Relaxed crystal structures

UCu2Ge2 (I4/mmm), relaxed in r2SCAN:
{"group": "I4/mmm", "cell": {"a": 4.063, "c": 10.362}, "sites": [["U", "2a", 0, 0, 0], ["Cu", "4d", 0, 0.5, 0.25], ["Ge", "4e", 0, 0, 0.3791]]}

U2GeN2 (I4/mmm), relaxed in r2SCAN:
{"group": "I4/mmm", "cell": {"a": 3.809, "c": 12.03}, "sites": [["Ge", "2a", 0, 0, 0], ["N", "4d", 0, 0.5, 0.25], ["U", "4e", 0, 0, 0.3478]]}

U2SnN2 (I4/mmm), relaxed in r2SCAN:
{"group": "I4/mmm", "cell": {"a": 3.888, "c": 12.788}, "sites": [["Sn", "2a", 0, 0, 0], ["N", "4d", 0, 0.5, 0.25], ["U", "4e", 0, 0, 0.3388]]}

U2AsN2 (I4/mmm), relaxed in r2SCAN:
{"group": "I4/mmm", "cell": {"a": 3.805, "c": 11.953}, "sites": [["As", "2a", 0, 0, 0], ["N", "4d", 0, 0.5, 0.25], ["U", "4e", 0, 0, 0.3487]]}

UCo2P2 (I4/mmm), relaxed in r2SCAN:
{"group": "I4/mmm", "cell": {"a": 3.843, "c": 9.497}, "sites": [["U", "2a", 0, 0, 0], ["Co", "4d", 0, 0.5, 0.25], ["P", "4e", 0, 0, 0.3709]]}

U2N2Se (I4/mmm), relaxed in r2SCAN:
{"group": "I4/mmm", "cell": {"a": 3.823, "c": 12.356}, "sites": [["Se", "2a", 0, 0, 0], ["N", "4d", 0, 0.5, 0.25], ["U", "4e", 0, 0, 0.3455]]}
